Relaxed structures from a DFT study of Hf(NMe2)4 adsorbed on fluorinated anatase TiO2(101), with 5.2 terminal F and 5.2 bridging F per nm²

They can include metastable forms and reference structures, such as a clean host or a free molecule. Learned potentials proposed many of the starting structures, and made any amorphous part.

A slab (C8F24H24HfN4O84Ti48), relaxed in r2SCAN+rVV10 with the first 42 atoms held:
193
Lattice="11.3252 0 0 0 10.2475 0 0 0 39" pbc="T T F"
F 3.767 3.546 5.002
F 7.538 3.544 5.002
F 11.314 3.545 5
F 1.879 8.669 5.002
F 5.65 8.667 5.001
F 9.429 8.669 5.001
F 3.764 1.224 6.089
F 7.542 1.224 6.09
F 11.317 1.224 6.089
F 1.877 6.347 6.089
F 5.652 6.347 6.089
F 9.429 6.348 6.089
Ti 3.766 3.128 6.697
Ti 7.542 3.128 6.697
Ti 11.317 3.127 6.695
Ti 1.878 8.25 6.697
Ti 5.652 8.25 6.696
Ti 9.428 8.251 6.696
O 1.878 3.411 6.979
O 5.653 3.412 6.982
O 9.428 3.411 6.98
O 3.765 8.535 6.982
O 7.541 8.535 6.98
O 11.316 8.536 6.98
O 3.765 4.921 7.495
O 7.541 4.921 7.494
O 11.316 4.92 7.494
O 1.878 10.044 7.495
O 5.653 10.044 7.493
O 9.428 10.045 7.494
Ti 3.766 0.142 7.724
Ti 7.541 0.141 7.724
Ti 11.317 0.142 7.724
Ti 1.879 5.265 7.725
Ti 5.654 5.265 7.725
Ti 9.43 5.266 7.725
O 3.767 1.957 8.402
O 7.542 1.957 8.403
O 11.316 1.958 8.403
O 1.879 7.081 8.402
O 5.655 7.081 8.403
O 9.43 7.081 8.403
O 1.878 4.923 9.572
O 5.654 4.923 9.574
O 9.429 4.923 9.573
O 3.767 10.048 9.57
O 7.541 10.047 9.572
O 11.315 10.048 9.572
Ti 3.766 1.68 10.265
Ti 7.542 1.678 10.265
Ti 11.316 1.678 10.265
Ti 1.877 6.8 10.266
Ti 5.655 6.802 10.267
Ti 9.43 6.799 10.267
O 1.879 2.026 10.462
O 5.654 2.026 10.463
O 9.428 2.025 10.463
O 3.766 7.146 10.463
O 7.542 7.146 10.464
O 11.316 7.146 10.465
O 3.767 3.506 11.045
O 7.541 3.505 11.046
O 11.316 3.505 11.045
O 1.878 8.629 11.038
O 5.654 8.629 11.039
O 9.429 8.629 11.041
Ti 1.878 3.858 11.214
Ti 5.654 3.86 11.207
Ti 9.429 3.858 11.215
Ti 3.765 8.98 11.206
Ti 7.543 8.982 11.211
Ti 11.316 8.983 11.213
O 3.765 0.591 11.906
O 7.543 0.589 11.91
O 11.316 0.591 11.91
O 1.878 5.713 11.913
O 5.656 5.712 11.917
O 9.427 5.713 11.915
O 1.878 3.553 13.11
O 5.654 3.551 13.112
O 9.429 3.552 13.112
O 3.767 8.678 13.099
O 7.542 8.677 13.108
O 11.316 8.68 13.107
Ti 3.763 0.293 13.767
Ti 7.545 0.288 13.772
Ti 11.316 0.288 13.773
Ti 1.876 5.41 13.775
Ti 5.655 5.413 13.779
Ti 9.43 5.408 13.778
O 1.877 0.648 13.966
O 5.654 0.645 13.966
O 9.43 0.647 13.969
O 3.767 5.764 13.974
O 7.541 5.764 13.982
O 11.315 5.763 13.977
O 3.768 2.116 14.571
O 7.541 2.117 14.571
O 11.316 2.118 14.577
O 1.877 7.243 14.557
O 5.655 7.242 14.563
O 9.429 7.243 14.563
Ti 1.877 2.466 14.736
Ti 5.655 2.467 14.71
Ti 9.43 2.467 14.737
Ti 3.764 7.59 14.716
Ti 7.545 7.592 14.73
Ti 11.316 7.591 14.735
O 9.426 4.349 15.447
O 1.881 4.351 15.444
O 3.758 9.477 15.424
O 7.551 9.478 15.439
O 11.314 9.475 15.439
O 5.654 4.338 15.452
O 1.883 2.195 16.636
O 5.658 2.171 16.64
O 9.42 2.192 16.642
O 3.761 7.322 16.615
O 7.548 7.324 16.635
O 11.314 7.321 16.631
Ti 3.755 9.172 17.241
Ti 1.873 4.029 17.261
Ti 5.656 4.041 17.272
Ti 9.431 4.031 17.268
Ti 7.549 9.157 17.256
Ti 11.315 9.154 17.258
O 3.767 4.366 17.532
O 7.541 4.37 17.533
O 11.315 4.373 17.523
O 1.876 9.502 17.509
O 5.656 9.527 17.472
O 9.427 9.508 17.516
O 1.879 5.886 18.037
O 5.655 5.874 18.035
O 7.537 0.749 18.11
O 3.764 0.758 18.052
O 11.32 0.759 18.051
O 9.428 5.884 18.055
Ti 5.652 1.064 18.222
Ti 1.871 1.052 18.31
Ti 9.436 1.057 18.308
Ti 3.759 6.183 18.265
Ti 7.548 6.175 18.302
Ti 11.317 6.173 18.314
F 1.869 2.95 18.936
F 5.658 2.918 18.942
F 9.423 2.954 18.939
F 3.802 8.098 18.888
F 7.505 8.086 18.927
F 11.316 8.075 18.931
F 1.901 0.64 20.035
F 9.486 0.657 20.036
F 0.009 5.765 20.03
F 3.768 5.846 20.009
F 7.534 5.805 20.034
F 5.575 0.552 20.06
H 3.207 3.796 20.986
H 5.589 4.486 20.982
H 2.943 8.201 21.183
H 4.707 8.189 21.199
H 8.505 9.186 21.256
H 6.85 8.601 21.447
H 6.776 3.466 21.791
C 3.824 8.364 21.814
C 3.419 3.27 21.922
C 5.758 3.864 21.865
H 2.715 2.437 21.992
N 4.786 2.797 21.959
C 7.664 9.12 21.956
Hf 5.307 0.867 22.244
N 7.251 0.178 22.412
H 9.173 1.034 22.364
N 3.826 9.691 22.377
H 1.73 9.892 22.42
H 3.802 7.596 22.604
H 3.208 3.976 22.742
H 5.717 4.528 22.744
H 7.99 8.492 22.8
C 8.317 0.916 23.039
C 2.599 9.973 23.086
H 7.973 1.905 23.352
H 2.615 0.73 23.516
H 8.677 0.393 23.94
H 2.454 9.264 23.915
N 5.3 1.091 24.348
H 4.482 3.009 24.471
H 6.038 9.396 24.62
C 4.867 2.225 25.12
C 5.773 0.031 25.203
H 5.696 2.644 25.714
H 6.662 0.342 25.774
H 4.087 1.94 25.843
H 5.008 9.997 25.941

A slab (C8F24H24HfN4O84Ti48), relaxed in r2SCAN+rVV10 with the first 42 atoms held:
193
Lattice="11.3252 0 0 0 10.2475 0 0 0 39" pbc="T T F"
F 3.767 3.546 5.002
F 7.538 3.544 5.002
F 11.314 3.545 5
F 1.879 8.669 5.002
F 5.65 8.667 5.001
F 9.429 8.669 5.001
F 3.764 1.224 6.089
F 7.542 1.224 6.09
F 11.317 1.224 6.089
F 1.877 6.347 6.089
F 5.652 6.347 6.089
F 9.429 6.348 6.089
Ti 3.766 3.128 6.697
Ti 7.542 3.128 6.697
Ti 11.317 3.127 6.695
Ti 1.878 8.25 6.697
Ti 5.652 8.25 6.696
Ti 9.428 8.251 6.696
O 1.878 3.411 6.979
O 5.653 3.412 6.982
O 9.428 3.411 6.98
O 3.765 8.535 6.982
O 7.541 8.535 6.98
O 11.316 8.536 6.98
O 3.765 4.921 7.495
O 7.541 4.921 7.494
O 11.316 4.92 7.494
O 1.878 10.044 7.495
O 5.653 10.044 7.493
O 9.428 10.045 7.494
Ti 3.766 0.142 7.724
Ti 7.541 0.141 7.724
Ti 11.317 0.142 7.724
Ti 1.879 5.265 7.725
Ti 5.654 5.265 7.725
Ti 9.43 5.266 7.725
O 3.767 1.957 8.402
O 7.542 1.957 8.403
O 11.316 1.958 8.403
O 1.879 7.081 8.402
O 5.655 7.081 8.403
O 9.43 7.081 8.403
O 1.878 4.924 9.572
O 5.654 4.924 9.572
O 9.429 4.923 9.573
O 3.767 10.047 9.572
O 7.54 10.046 9.572
O 11.316 10.047 9.572
Ti 3.765 1.678 10.266
Ti 7.543 1.677 10.266
Ti 11.316 1.676 10.266
Ti 1.878 6.801 10.266
Ti 5.654 6.806 10.267
Ti 9.43 6.801 10.267
O 1.879 2.024 10.463
O 5.654 2.025 10.463
O 9.429 2.024 10.463
O 3.766 7.149 10.463
O 7.542 7.149 10.464
O 11.317 7.148 10.464
O 3.767 3.505 11.043
O 7.542 3.505 11.042
O 11.316 3.505 11.045
O 1.879 8.629 11.043
O 5.654 8.63 11.044
O 9.429 8.629 11.044
Ti 1.878 3.857 11.213
Ti 5.654 3.86 11.199
Ti 9.43 3.858 11.212
Ti 3.765 8.983 11.21
Ti 7.543 8.982 11.212
Ti 11.317 8.983 11.215
O 3.764 0.59 11.911
O 7.544 0.589 11.912
O 11.317 0.59 11.913
O 1.88 5.714 11.912
O 5.654 5.714 11.912
O 9.428 5.713 11.913
O 1.879 3.554 13.11
O 5.655 3.553 13.103
O 9.428 3.553 13.11
O 3.766 8.677 13.108
O 7.542 8.676 13.111
O 11.316 8.677 13.11
Ti 3.763 0.287 13.774
Ti 7.546 0.286 13.774
Ti 11.317 0.285 13.776
Ti 1.877 5.41 13.773
Ti 5.654 5.423 13.773
Ti 9.431 5.411 13.775
O 1.878 0.643 13.973
O 5.655 0.645 13.965
O 9.43 0.643 13.974
O 3.766 5.768 13.974
O 7.542 5.767 13.977
O 11.317 5.767 13.973
O 3.768 2.118 14.565
O 7.541 2.117 14.569
O 11.316 2.116 14.573
O 1.879 7.242 14.568
O 5.654 7.241 14.57
O 9.429 7.242 14.568
Ti 1.878 2.465 14.733
Ti 5.654 2.472 14.688
Ti 9.431 2.468 14.729
Ti 3.763 7.593 14.729
Ti 7.545 7.591 14.734
Ti 11.317 7.589 14.739
O 5.652 4.343 15.437
O 1.878 4.351 15.444
O 9.433 4.351 15.444
O 3.766 9.476 15.441
O 7.542 9.475 15.445
O 11.319 9.472 15.444
O 1.885 2.193 16.635
O 5.652 2.179 16.626
O 9.426 2.195 16.638
O 3.762 7.321 16.633
O 7.548 7.319 16.639
O 11.315 7.315 16.636
Ti 1.872 4.022 17.257
Ti 9.435 4.03 17.261
Ti 5.656 4.068 17.258
Ti 7.55 9.148 17.261
Ti 11.319 9.146 17.261
Ti 3.758 9.157 17.261
O 3.764 4.367 17.525
O 7.546 4.38 17.51
O 11.316 4.375 17.522
O 1.88 9.496 17.515
O 5.656 9.517 17.499
O 9.429 9.5 17.512
O 5.654 5.88 18.026
O 3.769 0.757 18.063
O 7.539 0.753 18.075
O 11.319 0.754 18.053
O 1.879 5.882 18.053
O 9.429 5.881 18.072
Ti 5.658 1.085 18.177
Ti 1.875 1.044 18.316
Ti 9.438 1.05 18.292
Ti 3.752 6.174 18.285
Ti 7.553 6.168 18.31
Ti 11.319 6.17 18.325
F 1.856 2.94 18.936
F 9.421 2.949 18.938
F 5.689 2.956 18.915
F 3.784 8.079 18.929
F 7.533 8.072 18.941
F 11.316 8.069 18.938
F 1.884 0.617 20.034
F 9.441 0.641 20.023
F 5.625 0.692 20.049
F 7.5 5.747 20.032
F 0.008 5.751 20.039
F 3.789 5.788 20.016
H 5.487 7.461 20.841
H 2.949 3.494 20.992
H 4.709 3.525 21.014
H 8.53 2.54 21.388
H 3.111 7.607 21.529
H 6.64 8.623 21.475
H 6.834 3.019 21.554
C 3.828 3.341 21.628
C 5.743 8.039 21.734
C 7.654 2.488 22.045
N 4.65 8.906 22.141
Hf 5.242 0.569 22.172
N 3.845 2.008 22.188
H 9.262 0.382 22.276
N 7.303 1.115 22.316
H 1.749 1.766 22.321
H 3.796 4.112 22.415
C 3.426 8.185 22.404
H 6.03 7.327 22.523
H 2.62 8.875 22.658
C 8.375 0.368 22.917
C 2.646 1.722 22.951
H 7.906 3.025 22.972
H 8.082 9.579 23.088
H 3.551 7.476 23.238
H 2.692 0.72 23.393
H 2.523 2.436 23.78
H 8.659 0.81 23.887
N 5.546 0.697 24.291
H 5.307 2.773 24.322
H 5.873 8.905 24.606
C 5.67 1.968 24.96
C 5.982 9.856 25.126
H 6.717 2.179 25.233
H 7.033 9.976 25.435
H 5.094 1.973 25.896
H 5.388 9.819 26.051

A slab (C8F24H24HfN4O84Ti48), relaxed in r2SCAN+rVV10 with the first 42 atoms held:
193
Lattice="11.3252 0 0 0 10.2475 0 0 0 39" pbc="T T F"
F 3.767 3.546 5.002
F 7.538 3.544 5.002
F 11.314 3.545 5
F 1.879 8.669 5.002
F 5.65 8.667 5.001
F 9.429 8.669 5.001
F 3.764 1.224 6.089
F 7.542 1.224 6.09
F 11.317 1.224 6.089
F 1.877 6.347 6.089
F 5.652 6.347 6.089
F 9.429 6.348 6.089
Ti 3.766 3.128 6.697
Ti 7.542 3.128 6.697
Ti 11.317 3.127 6.695
Ti 1.878 8.25 6.697
Ti 5.652 8.25 6.696
Ti 9.428 8.251 6.696
O 1.878 3.411 6.979
O 5.653 3.412 6.982
O 9.428 3.411 6.98
O 3.765 8.535 6.982
O 7.541 8.535 6.98
O 11.316 8.536 6.98
O 3.765 4.921 7.495
O 7.541 4.921 7.494
O 11.316 4.92 7.494
O 1.878 10.044 7.495
O 5.653 10.044 7.493
O 9.428 10.045 7.494
Ti 3.766 0.142 7.724
Ti 7.541 0.141 7.724
Ti 11.317 0.142 7.724
Ti 1.879 5.265 7.725
Ti 5.654 5.265 7.725
Ti 9.43 5.266 7.725
O 3.767 1.957 8.402
O 7.542 1.957 8.403
O 11.316 1.958 8.403
O 1.879 7.081 8.402
O 5.655 7.081 8.403
O 9.43 7.081 8.403
O 1.878 4.923 9.572
O 5.654 4.923 9.572
O 9.429 4.924 9.573
O 3.767 10.047 9.572
O 7.541 10.046 9.572
O 11.316 10.047 9.572
Ti 3.767 1.677 10.266
Ti 7.541 1.677 10.266
Ti 11.318 1.677 10.266
Ti 1.88 6.801 10.266
Ti 5.653 6.801 10.266
Ti 9.429 6.805 10.268
O 1.879 2.024 10.462
O 5.654 2.024 10.463
O 9.429 2.025 10.464
O 3.767 7.148 10.463
O 7.542 7.148 10.463
O 11.316 7.148 10.463
O 3.767 3.505 11.043
O 7.542 3.505 11.044
O 11.316 3.505 11.044
O 1.879 8.629 11.043
O 5.654 8.629 11.044
O 9.429 8.629 11.042
Ti 1.88 3.858 11.211
Ti 5.654 3.858 11.211
Ti 9.429 3.86 11.202
Ti 3.766 8.982 11.214
Ti 7.54 8.982 11.21
Ti 11.318 8.982 11.211
O 3.767 0.59 11.911
O 7.541 0.588 11.912
O 11.318 0.589 11.911
O 1.877 5.714 11.911
O 5.655 5.714 11.912
O 9.428 5.714 11.915
O 1.88 3.554 13.108
O 5.654 3.553 13.108
O 9.43 3.553 13.108
O 3.766 8.677 13.109
O 7.543 8.675 13.11
O 11.314 8.675 13.109
Ti 3.766 0.286 13.774
Ti 7.539 0.286 13.774
Ti 11.322 0.285 13.773
Ti 1.88 5.412 13.774
Ti 5.652 5.41 13.774
Ti 9.429 5.418 13.778
O 1.881 0.646 13.97
O 5.654 0.644 13.97
O 9.43 0.64 13.971
O 3.766 5.766 13.972
O 7.542 5.766 13.978
O 11.315 5.767 13.974
O 3.767 2.117 14.573
O 7.544 2.116 14.564
O 11.316 2.116 14.567
O 1.878 7.242 14.566
O 5.653 7.241 14.569
O 9.429 7.24 14.574
Ti 1.881 2.47 14.729
Ti 5.654 2.466 14.727
Ti 9.431 2.469 14.694
Ti 3.766 7.59 14.736
Ti 7.538 7.591 14.727
Ti 11.319 7.59 14.732
O 5.652 4.348 15.441
O 9.431 4.34 15.448
O 1.875 4.354 15.44
O 0.008 9.472 15.439
O 3.766 9.472 15.441
O 7.53 9.474 15.443
O 1.875 2.201 16.632
O 5.666 2.191 16.633
O 9.428 2.171 16.628
O 3.761 7.316 16.634
O 7.539 7.317 16.637
O 11.322 7.318 16.64
Ti 1.88 4.037 17.261
Ti 5.645 4.028 17.258
Ti 9.431 4.045 17.267
Ti 3.766 9.149 17.26
Ti 7.535 9.148 17.26
Ti 0.008 9.153 17.258
O 3.763 4.377 17.517
O 7.54 4.363 17.522
O 11.314 4.376 17.527
O 1.882 9.493 17.527
O 5.657 9.496 17.517
O 9.43 9.515 17.468
O 3.768 0.76 18.024
O 5.652 5.882 18.039
O 9.425 5.869 18.045
O 7.546 0.749 18.087
O 11.322 0.753 18.058
O 1.875 5.885 18.066
Ti 9.432 1.064 18.186
Ti 1.886 1.063 18.293
Ti 5.643 1.051 18.29
Ti 3.764 6.172 18.317
Ti 7.528 6.163 18.285
Ti 11.319 6.175 18.306
F 5.646 2.95 18.93
F 9.44 2.914 18.933
F 1.873 2.965 18.925
F 3.778 8.074 18.937
F 7.566 8.067 18.941
F 11.273 8.088 18.936
F 9.477 0.517 20.018
F 5.615 0.646 20.021
F 1.926 0.698 20.021
F 7.524 5.742 20.016
F 3.785 5.766 20.033
F 11.291 5.808 20.041
H 7.613 3.215 20.682
H 8.322 7.339 21.288
H 7.243 1.657 21.409
H 9.591 4.448 21.398
H 0.439 8.534 21.373
H 6.205 8.647 21.44
C 7.663 2.653 21.622
H 1.893 9.432 21.767
H 9.814 8.061 21.907
N 9.023 2.557 22.122
C 8.737 7.975 22.076
C 0.902 9.155 22.14
N 8.095 9.27 22.083
Hf 9.508 0.61 22.183
H 6.983 3.139 22.337
C 9.627 3.854 22.319
C 6.676 9.178 22.278
H 6.218 10.163 22.349
N 0.105 0.084 22.416
H 10.674 3.759 22.608
H 1.691 1.466 22.656
H 8.584 7.45 23.033
H 1.045 8.542 23.044
H 9.104 4.426 23.101
C 0.828 1.066 23.203
H 6.447 8.607 23.192
H 0.18 1.914 23.463
N 8.995 0.274 24.241
H 1.184 0.64 24.154
H 7.45 1.685 24.255
H 10.413 9.017 24.546
C 7.831 0.86 24.856
H 7.027 0.12 24.991
C 9.524 9.433 25.02
H 8.783 8.627 25.145
H 8.077 1.246 25.855
H 9.791 9.773 26.031

The free adsorbate (C8H24HfN4), relaxed in r2SCAN+rVV10:
37
C8H24HfN4
Hf -0.014 0.01 0.001
C -0.238 -1.505 2.779
N 0.055 -0.321 2.005
C 0.536 0.767 2.834
H 0.65 -1.869 3.318
H -1.016 -1.315 3.533
H -0.587 -2.308 2.127
H -0.212 1.075 3.579
H 0.771 1.647 2.223
H 1.451 0.494 3.38
C -1.658 -2.314 -1.075
N -0.322 -1.774 -0.929
C 0.669 -2.612 -1.568
H -1.75 -3.306 -0.607
H -2.395 -1.657 -0.604
H -1.942 -2.426 -2.133
H 1.667 -2.183 -1.458
H 0.473 -2.727 -2.645
H 0.686 -3.623 -1.133
C -2.439 2.027 0.432
N -1.548 1.275 -0.419
C -1.865 1.434 -1.824
H -2.178 1.879 1.481
H -3.487 1.718 0.299
H -2.393 3.105 0.219
H -1.19 0.832 -2.446
H -2.891 1.111 -2.054
H -1.767 2.479 -2.154
C 1.998 1.947 -1.471
N 1.757 0.815 -0.607
C 2.991 0.253 -0.097
H 1.054 2.363 -1.833
H 2.537 2.752 -0.949
H 2.603 1.67 -2.347
H 3.578 0.994 0.467
H 2.787 -0.584 0.581
H 3.634 -0.126 -0.905
